Relaxed surfaces of Lu2Ru2O7 (Fd-3m)

Miller indices refer to the conventional cell with roughly a = 10.1 Å. A slab's termination, or an adsorbate's site, needn't be the most stable one. Unless it was free, the lattice is the bulk crystal's, which may come from another functional.

A (110) slab with H2O added as an adsorbate (2 H, 16 Lu, 57 O and 16 Ru atoms, net moment 2 μB), relaxed in r2SCAN with the first 28 atoms held:
91
Lattice="7.1086 0 0 0 10.0462 0 0 0 29.9802" pbc="T T F"
O 2.007 8.762 6.448
O 5.145 8.79 6.487
Lu 7.053 0.042 6.842
Ru 3.531 9.867 6.757
O 5.016 1.243 6.933
O 2.11 1.188 6.988
O 7.102 1.574 8.432
O 7.107 6.003 8.436
O 0.006 8.825 8.445
Ru 1.844 2.438 8.459
Ru 5.258 2.436 8.461
O 3.551 3.26 8.453
O 3.558 6.327 8.484
Lu 1.759 7.433 8.516
Lu 5.352 7.439 8.501
O 3.558 9.14 8.519
O 5.07 1.256 9.94
O 5.593 3.767 9.94
O 2.024 1.256 9.955
O 1.531 3.767 9.955
Lu 0.017 0 10.202
Ru 3.562 0 10.202
Lu 3.537 5.023 10.202
Ru 7.101 5.023 10.202
O 1.531 6.279 10.448
O 2.024 8.79 10.448
O 5.593 6.279 10.463
O 5.07 8.79 10.463
O 3.543 0.844 11.982
O 0 1.263 11.98
Lu 5.35 2.547 12.024
Lu 1.757 2.552 11.994
O 3.556 3.758 11.995
O 7.104 4.141 11.979
O 3.558 6.652 11.979
Ru 1.775 7.541 11.98
Ru 5.336 7.538 11.971
O 0 8.424 11.989
O 1.519 6.279 13.484
O 5.578 6.289 13.514
O 2.042 8.786 13.522
O 5.084 8.796 13.531
Lu 3.57 5.058 13.735
Ru 3.548 0.007 13.765
Lu 7.096 0.017 13.784
Ru 0.009 5.041 13.761
O 2.04 1.261 13.998
O 5.08 1.262 13.985
O 1.512 3.771 14.014
O 5.583 3.778 14.006
O 7.105 1.65 15.498
Ru 1.77 2.491 15.515
Ru 5.339 2.5 15.53
O 3.554 3.381 15.514
O 0.013 5.934 15.518
O 3.545 6.316 15.513
Lu 1.783 7.6 15.549
Lu 5.305 7.615 15.516
O 7.105 8.824 15.578
O 3.561 9.199 15.593
O 2.016 1.224 17.041
O 1.525 3.77 17.028
O 5.602 3.767 17.01
O 5.09 1.233 17.052
Lu 3.516 4.993 17.219
Ru 7.101 5.039 17.27
Ru 3.57 0.024 17.405
O 5.583 6.262 17.525
Lu 0.004 9.96 17.506
O 1.498 6.279 17.569
O 2.031 8.76 17.618
O 5.089 8.781 17.656
Lu 1.762 2.503 19.001
Lu 5.353 2.456 19.025
O 3.589 3.77 18.974
O 7.106 4.084 18.991
O 3.57 6.556 19.038
O 0.017 1.283 19.125
Ru 5.423 7.379 19.075
Ru 1.775 7.472 19.112
O 7.106 8.275 19.138
O 3.52 0.934 19.188
H 2.84 9.785 20.016
O 1.453 6.168 20.486
O 2.292 9.044 20.471
Lu 3.522 5 20.621
O 5.621 6.186 20.551
H 1.45 9.462 20.703
Ru 7.107 4.78 20.751
O 1.669 3.687 20.952
O 5.521 3.709 21.001

A (110) slab (16 Lu, 56 O and 16 Ru atoms, net moment 2 μB), relaxed in r2SCAN with the first 28 atoms held:
88
Lattice="7.1086 0 0 0 10.0462 0 0 0 29.9802" pbc="T T F"
O 2.007 8.762 6.448
O 5.145 8.79 6.487
Lu 7.053 0.042 6.842
Ru 3.531 9.867 6.757
O 5.016 1.243 6.933
O 2.11 1.188 6.988
O 7.102 1.574 8.432
O 7.107 6.003 8.436
O 0.006 8.825 8.445
Ru 1.844 2.438 8.459
Ru 5.258 2.436 8.461
O 3.551 3.26 8.453
O 3.558 6.327 8.484
Lu 1.759 7.433 8.516
Lu 5.352 7.439 8.501
O 3.558 9.14 8.519
O 5.07 1.256 9.94
O 5.593 3.767 9.94
O 2.024 1.256 9.955
O 1.531 3.767 9.955
Lu 0.017 0 10.202
Ru 3.562 0 10.202
Lu 3.537 5.023 10.202
Ru 7.101 5.023 10.202
O 1.531 6.279 10.448
O 2.024 8.79 10.448
O 5.593 6.279 10.463
O 5.07 8.79 10.463
O 3.542 0.84 11.982
O 0.001 1.263 11.98
Lu 1.759 2.549 11.998
Lu 5.351 2.549 12.022
O 3.556 3.757 11.992
O 7.105 4.143 11.979
O 3.557 6.651 11.982
Ru 1.773 7.541 11.981
Ru 5.338 7.538 11.971
O -0.001 8.422 11.984
O 1.515 6.287 13.489
O 5.583 6.295 13.516
O 2.039 8.791 13.521
O 5.087 8.796 13.535
Lu 3.567 5.059 13.733
Ru 3.55 0.007 13.767
Lu 7.095 0.021 13.788
Ru 0.01 5.042 13.761
O 2.046 1.262 13.993
O 5.077 1.266 13.974
O 1.519 3.777 14.012
O 5.576 3.785 14.001
O 7.106 1.662 15.45
Ru 1.766 2.488 15.513
Ru 5.344 2.495 15.519
O 3.555 3.373 15.523
O 0.001 5.924 15.52
O 3.551 6.318 15.508
Lu 1.814 7.64 15.544
Lu 5.304 7.624 15.515
O 7.107 8.824 15.589
O 3.559 9.198 15.609
O 1.989 1.22 17.031
O 5.122 1.206 17.013
O 1.514 3.771 17.024
O 5.602 3.769 17.008
Lu 3.536 4.974 17.204
Ru 7.1 5.039 17.261
Ru 3.563 0.04 17.451
O 1.53 6.28 17.508
O 5.574 6.264 17.528
Lu 0.007 9.938 17.535
O 2.024 8.766 17.669
O 5.081 8.789 17.711
Lu 1.765 2.471 19.001
Lu 5.345 2.462 18.988
O 3.567 3.776 18.975
O 0.005 4.11 18.993
O 3.544 6.522 19.034
O 3.56 1.011 19.111
O 0 1.301 19.104
Ru 1.71 7.37 19.082
Ru 5.381 7.365 19.085
O 7.104 8.213 19.133
O 1.465 6.185 20.549
Lu 3.537 4.989 20.628
O 5.596 6.183 20.568
Ru 7.101 4.75 20.77
O 1.638 3.692 20.974
O 5.498 3.699 20.988

A (110) slab (16 Lu, 56 O and 16 Ru atoms, net moment 1.1 μB), relaxed in RPBE with the first 56 atoms held:
88
Lattice="7.2254 0 0 0 10.2031 0 0 0 30.2537" pbc="T T F"
O 5.138 1.275 11.233
O 5.701 3.826 11.233
O 2.059 1.275 11.261
O 1.554 3.826 11.261
Lu 0.039 0 11.514
Ru 3.626 0 11.514
Lu 3.573 5.102 11.514
Ru 7.212 5.102 11.514
O 1.554 6.377 11.767
O 5.701 6.377 11.796
O 2.059 8.928 11.767
O 5.138 8.928 11.796
O 3.613 0.876 13.321
O 0 1.275 13.321
Lu 1.806 2.551 13.281
O 3.613 3.826 13.321
O 0 4.226 13.321
O 3.613 6.777 13.321
Ru 1.806 7.652 13.334
Ru 5.419 7.652 13.307
O 0 8.528 13.321
Lu 5.419 2.551 13.36
O 1.525 6.377 14.845
O 2.088 8.928 14.845
O 5.672 6.377 14.874
O 5.166 8.928 14.874
Ru 3.599 0 15.127
Lu 7.186 0 15.127
Ru 0.014 5.102 15.127
Lu 3.652 5.102 15.127
O 2.088 1.275 15.408
O 5.166 1.275 15.38
O 1.525 3.826 15.408
O 5.672 3.826 15.38
O 0 1.675 16.933
Ru 1.806 2.551 16.92
Ru 5.419 2.551 16.947
O 3.613 3.427 16.933
O 0 5.977 16.933
O 3.613 6.377 16.933
Lu 5.419 7.652 16.894
O 0 8.928 16.933
O 3.613 9.327 16.933
Lu 1.806 7.652 16.972
O 2.059 1.275 18.487
O 5.138 1.275 18.458
O 1.554 3.826 18.487
O 5.701 3.826 18.458
Lu 0.039 0 18.74
Ru 3.626 0 18.74
Lu 3.573 5.102 18.74
Ru 7.212 5.102 18.74
O 1.554 6.377 18.992
O 5.701 6.377 19.021
O 2.059 8.928 18.992
O 5.138 8.928 19.021
O 5.225 8.887 7.73
O 1.93 8.853 7.772
Ru 3.615 9.982 8.023
Lu 0.041 10.158 8.109
O 2.177 1.182 8.249
O 5.103 1.188 8.26
O 0.013 1.584 9.682
Ru 1.888 2.438 9.717
Ru 5.345 2.437 9.716
O 3.615 3.223 9.708
O 7.214 6.054 9.727
O 3.615 6.41 9.777
Lu 5.431 7.536 9.779
Lu 1.798 7.56 9.755
O 7.2 8.93 9.778
O 3.598 9.301 9.793
O 3.624 0.953 20.527
O 7.223 1.309 20.477
Lu 5.407 2.434 20.474
Lu 1.815 2.458 20.499
O 3.638 3.828 20.476
O 0.015 4.2 20.461
Ru 1.725 7.54 20.536
Ru 5.493 7.538 20.538
O 7.223 8.325 20.546
O 3.6 6.685 20.572
O 1.436 6.284 22.005
O 5.735 6.29 21.994
Lu 3.572 5.056 22.145
Ru 7.223 4.881 22.231
O 1.683 3.751 22.481
O 5.613 3.786 22.524

A (110) slab with O added as an adsorbate (16 Lu, 57 O and 16 Ru atoms, net moment 1.8 μB), relaxed in RPBE with the first 72 atoms held:
89
Lattice="7.2254 0 0 0 10.2031 0 0 0 30.2537" pbc="T T F"
O 1.93 8.853 6.522
O 5.225 8.887 6.48
Ru 3.615 9.982 6.773
Lu 0.041 10.158 6.859
O 2.177 1.182 6.999
O 5.103 1.188 7.01
O 0.013 1.584 8.432
Ru 1.888 2.438 8.467
Ru 5.345 2.437 8.466
O 3.615 3.223 8.458
O 7.214 6.054 8.477
O 3.615 6.41 8.527
Lu 5.431 7.536 8.529
Lu 1.798 7.56 8.505
O 7.2 8.93 8.528
O 3.598 9.301 8.543
O 2.059 1.275 10.011
O 5.138 1.275 9.983
O 1.554 3.826 10.011
O 5.701 3.826 9.983
Lu 0.039 0 10.264
Ru 3.626 0 10.264
Lu 3.573 5.102 10.264
Ru 7.212 5.102 10.264
O 1.554 6.377 10.517
O 5.701 6.377 10.546
O 2.059 8.928 10.517
O 5.138 8.928 10.546
Lu 1.806 2.551 12.031
O 3.613 0.876 12.071
O 0 1.275 12.071
Lu 5.419 2.551 12.11
O 3.613 3.826 12.071
O 0 4.226 12.071
O 3.613 6.777 12.071
Ru 1.806 7.652 12.084
Ru 5.419 7.652 12.057
O 0 8.528 12.071
O 1.525 6.377 13.595
O 5.672 6.377 13.624
O 2.088 8.928 13.595
O 5.166 8.928 13.624
Ru 3.599 0 13.877
Lu 7.186 0 13.877
Ru 0.014 5.102 13.877
Lu 3.652 5.102 13.877
O 5.166 1.275 14.13
O 5.672 3.826 14.13
O 2.088 1.275 14.158
O 1.525 3.826 14.158
Lu 5.419 7.652 15.644
O 0 1.675 15.683
Ru 1.806 2.551 15.67
Ru 5.419 2.551 15.697
O 3.613 3.427 15.683
O 0 5.977 15.683
O 3.613 6.377 15.683
Lu 1.806 7.652 15.722
O 0 8.928 15.683
O 3.613 9.327 15.683
O 2.059 1.275 17.237
O 5.138 1.275 17.208
O 1.554 3.826 17.237
O 5.701 3.826 17.208
Lu 0.039 0 17.49
Ru 3.626 0 17.49
Lu 3.573 5.102 17.49
Ru 7.212 5.102 17.49
O 1.554 6.377 17.742
O 2.059 8.928 17.742
O 5.701 6.377 17.771
O 5.138 8.928 17.771
Lu 5.395 2.394 19.028
O 7.216 8.374 19.15
O 0.013 1.336 19.221
O 3.564 6.72 19.214
Ru 5.459 7.546 19.245
O 3.631 1.018 19.252
Lu 1.845 2.468 19.261
O 3.787 3.906 19.349
O 7.13 4.164 19.348
Ru 1.771 7.785 19.39
O 2.487 8.765 20.617
O 5.705 6.331 20.687
Lu 3.459 5.321 20.882
O 1.479 6.352 20.936
Ru 0.157 4.986 21.044
O 1.79 3.827 21.151
O 6.367 4.447 22.329

A (110) slab with CO added as an adsorbate (1 C, 16 Lu, 57 O and 16 Ru atoms, net moment 0.1 μB), relaxed in RPBE with the first 72 atoms held:
90
Lattice="7.2254 0 0 0 10.2031 0 0 0 30.2537" pbc="T T F"
O 1.93 8.853 6.522
O 5.225 8.887 6.48
Ru 3.615 9.982 6.773
Lu 0.041 10.158 6.859
O 2.177 1.182 6.999
O 5.103 1.188 7.01
O 0.013 1.584 8.432
Ru 1.888 2.438 8.467
Ru 5.345 2.437 8.466
O 3.615 3.223 8.458
O 7.214 6.054 8.477
O 3.615 6.41 8.527
Lu 5.431 7.536 8.529
Lu 1.798 7.56 8.505
O 7.2 8.93 8.528
O 3.598 9.301 8.543
O 2.059 1.275 10.011
O 5.138 1.275 9.983
O 1.554 3.826 10.011
O 5.701 3.826 9.983
Lu 0.039 0 10.264
Ru 3.626 0 10.264
Lu 3.573 5.102 10.264
Ru 7.212 5.102 10.264
O 1.554 6.377 10.517
O 5.701 6.377 10.546
O 2.059 8.928 10.517
O 5.138 8.928 10.546
Lu 1.806 2.551 12.031
O 3.613 0.876 12.071
O 0 1.275 12.071
Lu 5.419 2.551 12.11
O 3.613 3.826 12.071
O 0 4.226 12.071
O 3.613 6.777 12.071
Ru 1.806 7.652 12.084
Ru 5.419 7.652 12.057
O 0 8.528 12.071
O 1.525 6.377 13.595
O 5.672 6.377 13.624
O 2.088 8.928 13.595
O 5.166 8.928 13.624
Ru 3.599 0 13.877
Lu 7.186 0 13.877
Ru 0.014 5.102 13.877
Lu 3.652 5.102 13.877
O 5.166 1.275 14.13
O 5.672 3.826 14.13
O 2.088 1.275 14.158
O 1.525 3.826 14.158
Lu 5.419 7.652 15.644
O 0 1.675 15.683
Ru 1.806 2.551 15.67
Ru 5.419 2.551 15.697
O 3.613 3.427 15.683
O 0 5.977 15.683
O 3.613 6.377 15.683
Lu 1.806 7.652 15.722
O 0 8.928 15.683
O 3.613 9.327 15.683
O 2.059 1.275 17.237
O 5.138 1.275 17.208
O 1.554 3.826 17.237
O 5.701 3.826 17.208
Lu 0.039 0 17.49
Ru 3.626 0 17.49
Lu 3.573 5.102 17.49
Ru 7.212 5.102 17.49
O 1.554 6.377 17.742
O 2.059 8.928 17.742
O 5.701 6.377 17.771
O 5.138 8.928 17.771
Lu 1.846 2.402 19.047
O 7.201 1.384 19.21
O 7.219 8.386 19.235
O 3.613 1 19.298
Lu 5.34 2.456 19.28
O 3.48 3.886 19.302
O 0.224 4.351 19.319
O 3.627 6.742 19.315
Ru 1.722 7.551 19.273
Ru 5.479 7.61 19.252
O 1.427 6.417 20.752
O 5.713 6.518 20.922
Lu 3.811 5.164 20.955
Ru 7.105 5.177 20.95
O 5.501 3.847 21.085
O 2.138 4.143 22.232
C 1.015 4.669 22.571
O 0.486 5.028 23.607

A (110) slab with CO added as an adsorbate (1 C, 16 Lu, 57 O and 16 Ru atoms, net moment 1.7 μB), relaxed in RPBE with the first 72 atoms held:
90
Lattice="7.2254 0 0 0 10.2031 0 0 0 30.2537" pbc="T T F"
O 1.93 8.853 6.522
O 5.225 8.887 6.48
Ru 3.615 9.982 6.773
Lu 0.041 10.158 6.859
O 2.177 1.182 6.999
O 5.103 1.188 7.01
O 0.013 1.584 8.432
Ru 1.888 2.438 8.467
Ru 5.345 2.437 8.466
O 3.615 3.223 8.458
O 7.214 6.054 8.477
O 3.615 6.41 8.527
Lu 5.431 7.536 8.529
Lu 1.798 7.56 8.505
O 7.2 8.93 8.528
O 3.598 9.301 8.543
O 2.059 1.275 10.011
O 5.138 1.275 9.983
O 1.554 3.826 10.011
O 5.701 3.826 9.983
Lu 0.039 0 10.264
Ru 3.626 0 10.264
Lu 3.573 5.102 10.264
Ru 7.212 5.102 10.264
O 1.554 6.377 10.517
O 5.701 6.377 10.546
O 2.059 8.928 10.517
O 5.138 8.928 10.546
Lu 1.806 2.551 12.031
O 3.613 0.876 12.071
O 0 1.275 12.071
Lu 5.419 2.551 12.11
O 3.613 3.826 12.071
O 0 4.226 12.071
O 3.613 6.777 12.071
Ru 1.806 7.652 12.084
Ru 5.419 7.652 12.057
O 0 8.528 12.071
O 1.525 6.377 13.595
O 5.672 6.377 13.624
O 2.088 8.928 13.595
O 5.166 8.928 13.624
Ru 3.599 0 13.877
Lu 7.186 0 13.877
Ru 0.014 5.102 13.877
Lu 3.652 5.102 13.877
O 5.166 1.275 14.13
O 5.672 3.826 14.13
O 2.088 1.275 14.158
O 1.525 3.826 14.158
Lu 5.419 7.652 15.644
O 0 1.675 15.683
Ru 1.806 2.551 15.67
Ru 5.419 2.551 15.697
O 3.613 3.427 15.683
O 0 5.977 15.683
O 3.613 6.377 15.683
Lu 1.806 7.652 15.722
O 0 8.928 15.683
O 3.613 9.327 15.683
O 2.059 1.275 17.237
O 5.138 1.275 17.208
O 1.554 3.826 17.237
O 5.701 3.826 17.208
Lu 0.039 0 17.49
Ru 3.626 0 17.49
Lu 3.573 5.102 17.49
Ru 7.212 5.102 17.49
O 1.554 6.377 17.742
O 2.059 8.928 17.742
O 5.701 6.377 17.771
O 5.138 8.928 17.771
Lu 5.399 2.391 19.026
O 0.022 1.338 19.215
O 3.625 1.015 19.26
Lu 1.845 2.491 19.256
O 3.807 3.915 19.334
O 3.579 6.768 19.27
Ru 5.508 7.535 19.269
O 7.136 4.156 19.354
Ru 1.772 7.756 19.383
O 7.153 8.398 19.397
O 5.719 6.273 20.711
C 2.208 8.955 20.74
Lu 3.497 5.311 20.888
Ru 0.192 5.005 21.027
O 1.517 6.386 20.99
O 1.836 3.836 21.131
O 2.461 9.598 21.676
O 6.467 4.455 22.355

A (110) slab (16 Lu, 56 O and 16 Ru atoms, net moment 0.3 μB), relaxed in RPBE with the first 72 atoms held:
88
Lattice="7.2254 0 0 0 10.2031 0 0 0 30.2537" pbc="T T F"
O 1.93 8.853 6.522
O 5.225 8.887 6.48
Ru 3.615 9.982 6.773
Lu 0.041 10.158 6.859
O 2.177 1.182 6.999
O 5.103 1.188 7.01
O 0.013 1.584 8.432
Ru 1.888 2.438 8.467
Ru 5.345 2.437 8.466
O 3.615 3.223 8.458
O 7.214 6.054 8.477
O 3.615 6.41 8.527
Lu 5.431 7.536 8.529
Lu 1.798 7.56 8.505
O 7.2 8.93 8.528
O 3.598 9.301 8.543
O 2.059 1.275 10.011
O 5.138 1.275 9.983
O 1.554 3.826 10.011
O 5.701 3.826 9.983
Lu 0.039 0 10.264
Ru 3.626 0 10.264
Lu 3.573 5.102 10.264
Ru 7.212 5.102 10.264
O 1.554 6.377 10.517
O 5.701 6.377 10.546
O 2.059 8.928 10.517
O 5.138 8.928 10.546
Lu 1.806 2.551 12.031
O 3.613 0.876 12.071
O 0 1.275 12.071
Lu 5.419 2.551 12.11
O 3.613 3.826 12.071
O 0 4.226 12.071
O 3.613 6.777 12.071
Ru 1.806 7.652 12.084
Ru 5.419 7.652 12.057
O 0 8.528 12.071
O 1.525 6.377 13.595
O 5.672 6.377 13.624
O 2.088 8.928 13.595
O 5.166 8.928 13.624
Ru 3.599 0 13.877
Lu 7.186 0 13.877
Ru 0.014 5.102 13.877
Lu 3.652 5.102 13.877
O 5.166 1.275 14.13
O 5.672 3.826 14.13
O 2.088 1.275 14.158
O 1.525 3.826 14.158
Lu 5.419 7.652 15.644
O 0 1.675 15.683
Ru 1.806 2.551 15.67
Ru 5.419 2.551 15.697
O 3.613 3.427 15.683
O 0 5.977 15.683
O 3.613 6.377 15.683
Lu 1.806 7.652 15.722
O 0 8.928 15.683
O 3.613 9.327 15.683
O 2.059 1.275 17.237
O 5.138 1.275 17.208
O 1.554 3.826 17.237
O 5.701 3.826 17.208
Lu 0.039 0 17.49
Ru 3.626 0 17.49
Lu 3.573 5.102 17.49
Ru 7.212 5.102 17.49
O 1.554 6.377 17.742
O 2.059 8.928 17.742
O 5.701 6.377 17.771
O 5.138 8.928 17.771
Lu 5.398 2.402 19.024
O 0.027 1.355 19.22
O 3.565 6.757 19.234
Ru 1.707 7.622 19.243
O 3.619 1.026 19.285
Lu 1.852 2.505 19.254
O 3.816 3.93 19.339
Ru 5.486 7.56 19.267
O 7.2 8.379 19.301
O 7.115 4.21 19.357
O 5.692 6.34 20.739
Lu 3.486 5.354 20.875
Ru 0.178 5.12 21.005
O 1.516 6.544 20.976
O 1.831 3.934 21.102
O 6.52 4.486 22.344

A (110) slab (16 Lu, 56 O and 16 Ru atoms), relaxed in r2SCAN with the first 32 atoms held:
88
Lattice="7.1086 0 0 0 10.0462 0 0 0 29.4571" pbc="T T F"
Ru 1.777 2.512 12.944
Lu 5.331 7.535 12.934
O 0 1.627 12.951
Ru 5.331 2.512 12.959
O 3.554 3.396 12.951
O 0 5.908 12.951
O 3.554 6.279 12.951
Lu 1.777 7.535 12.969
O 0 8.79 12.951
O 3.554 9.162 12.951
O 2.024 1.256 14.482
O 5.07 1.256 14.467
O 1.531 3.767 14.482
O 5.593 3.767 14.467
Lu 0.017 0 14.729
Ru 3.562 0 14.729
Lu 3.537 5.023 14.729
Ru 7.101 5.023 14.729
O 1.531 6.279 14.975
O 5.593 6.279 14.99
O 2.024 8.79 14.975
O 5.07 8.79 14.99
O 3.554 0.885 16.506
O 0 1.256 16.506
Lu 1.777 2.512 16.488
Lu 5.331 2.512 16.523
O 3.554 3.767 16.506
O 0 4.138 16.506
O 3.554 6.65 16.506
Ru 1.777 7.535 16.513
Ru 5.331 7.535 16.498
O 0 8.419 16.506
O 1.808 6.773 7.546
O 1.832 4.1 7.648
Lu 3.624 5.421 7.878
O 5.761 6.077 7.891
Ru 0.463 5.372 8.046
O 4.513 8.449 8.02
O 3.783 3.867 9.32
O 6.947 4.081 9.348
Ru 5.28 7.606 9.29
O 3.533 1.079 9.444
O 0.064 1.346 9.43
Ru 1.622 7.379 9.392
Lu 1.814 2.558 9.465
O 7.025 8.265 9.477
O 3.507 6.583 9.589
Lu 5.341 2.386 9.689
O 2.023 8.792 10.743
O 5.598 6.277 10.929
O 5.052 8.815 10.853
O 1.469 6.301 10.978
Ru 3.535 0.015 11.087
Lu 0.045 10.001 11.052
Lu 3.641 5.005 11.204
Ru 7.088 5.038 11.181
O 1.536 3.782 11.372
O 2.003 1.215 11.5
O 5.103 1.197 11.495
O 5.581 3.755 11.458
O 1.552 6.238 17.957
O 5.559 6.22 17.962
O 5.082 8.778 18
O 2.019 8.805 18.085
Ru 3.575 0.015 18.276
Lu 7.022 10.028 18.253
Ru 0.02 5.038 18.37
Lu 3.509 4.977 18.405
O 2.085 1.278 18.479
O 5.065 1.254 18.528
O 5.611 3.792 18.604
O 1.531 3.769 18.714
Lu 5.322 7.409 19.768
O 0.048 1.56 19.869
O 3.638 3.242 19.98
O 0.021 6.102 20.013
O 3.49 6.369 20.027
Lu 1.74 7.582 19.992
Ru 1.932 2.356 20.066
O 6.88 8.89 20.137
O 3.716 9.104 20.109
Ru 5.383 2.583 20.168
Ru 3.091 0.348 21.411
O 6.15 3.426 21.437
Lu 7.039 0.398 21.58
O 4.902 1.054 21.566
O 1.723 9.123 21.809
O 1.747 1.75 21.911

A (210) slab (24 Lu, 84 O and 24 Ru atoms), relaxed in r2SCAN with the first 60 atoms held:
132
Lattice="10.053 0 0 5.0265 11.2335 0 0 0 29.8495" pbc="T T F"
O 11.31 3.593 11.949
O 5.913 9.542 12.115
O 8.796 9.542 12.115
O 11.68 9.542 12.115
O 6.283 4.257 12.281
O 3.77 3.769 12.427
Ru 2.508 2.238 12.682
Lu 7.552 2.245 12.666
Ru 5.032 7.859 12.672
Lu 10.041 7.851 12.688
O 1.257 0.72 12.908
O 8.796 0.223 13.073
O 4.118 6.171 13.239
O 8.448 6.171 13.239
O 11.31 6.171 13.239
O 3.77 0.887 13.405
O 6.283 0.389 13.57
Ru 5.032 4.484 13.806
Lu 10.041 4.492 13.79
Lu 7.552 10.097 13.812
Ru 12.561 10.105 13.796
O 13.823 8.573 14.051
O 6.283 8.086 14.197
O 1.627 2.801 14.363
O 5.913 2.801 14.363
O 8.796 2.801 14.363
O 11.31 8.749 14.529
O 8.796 8.262 14.675
Ru 5.032 1.118 14.92
Lu 10.041 1.11 14.936
Ru 7.534 6.73 14.93
Lu 12.578 6.738 14.914
O 6.283 5.212 15.156
O 3.77 4.715 15.321
O 6.283 10.664 15.487
O 9.145 10.664 15.487
O 13.474 10.664 15.487
O 8.796 5.379 15.653
O 11.31 4.881 15.817
Ru 2.508 3.364 16.044
Lu 5.014 8.984 16.038
Lu 7.552 3.356 16.059
Ru 10.059 8.976 16.053
O 3.77 1.832 16.299
O 6.283 1.344 16.444
O 3.77 7.293 16.61
O 6.653 7.293 16.61
O 10.94 7.293 16.61
O 1.257 2.008 16.777
O 8.796 1.52 16.922
Lu 5.014 5.602 17.183
Ru 10.059 5.61 17.167
Lu 7.552 11.23 17.161
Ru 12.561 11.222 17.177
O 11.31 9.705 17.403
O 8.796 9.207 17.568
O 3.421 3.922 17.734
O 6.283 3.922 17.734
O 9.145 3.922 17.734
O 13.823 9.871 17.9
O 1.678 0.129 7.706
Lu 5.213 9.918 8.406
O 13.653 8.412 8.694
O 6.369 8.331 8.792
O 8.722 2.879 8.969
Ru 2.439 0.847 9.246
O 1.334 2.316 9.295
O 10.796 4.835 9.447
Lu 7.784 1.079 9.579
Ru 10.158 6.48 9.596
Lu 4.981 6.822 9.564
O 11.481 10.466 9.65
O 8.739 10.612 9.57
O 3.78 5.089 9.922
O 6.54 5.087 9.877
O 13.952 10.528 10.108
O 6.297 10.88 10.149
Ru 10.039 3.253 10.255
Ru 12.58 9.039 10.289
Lu 7.527 8.974 10.473
Lu 5.001 3.531 10.642
O 8.725 7.04 10.669
O 11.342 7.474 10.663
O 3.491 1.697 10.831
O 6.322 1.75 10.881
O 9.176 1.66 11.133
O 3.733 7.663 11.197
Lu 10.036 11.16 11.269
Ru 7.501 5.585 11.438
O 6.295 7.179 11.364
Lu 2.551 5.57 11.575
Ru 5.051 11.22 11.628
O 8.786 4.078 11.677
O 6.301 9.417 18.062
Lu 5.05 2.205 18.224
Ru 10.017 2.263 18.335
Ru 7.513 7.857 18.278
Lu 12.571 7.882 18.285
O 8.743 6.314 18.444
O 11.291 5.804 18.736
O 0.91 0.61 18.839
O 6.57 0.557 18.836
O 3.741 0.562 18.878
O 6.258 6.506 19.068
O 3.726 5.999 19.21
Ru 2.517 4.426 19.34
Ru 5.067 10.208 19.416
O 11.336 3.031 19.581
O 8.636 2.316 19.703
Lu 7.492 4.444 19.657
Lu 10.028 10.138 19.657
O 4.176 8.439 19.842
O 3.788 3.056 19.933
O 8.581 8.318 20.042
O 11.379 8.371 20.085
Lu 9.888 6.625 20.238
O 6.182 2.615 20.336
Ru 7.43 1.028 20.482
Lu 2.492 1.118 20.557
O 13.784 10.871 20.643
Ru 4.937 6.755 20.659
O 8.835 5.137 21.022
O 6.121 10.614 21.065
O 5.554 5.003 21.213
O 8.653 10.628 21.271
O 11.41 10.875 21.302
Lu 12.852 9.066 21.391
Ru 7.386 9.199 21.351
Ru 4.778 3.276 21.542
O 6.209 7.793 21.522
O 3.54 7.071 21.881
O 3.538 2.261 22.31
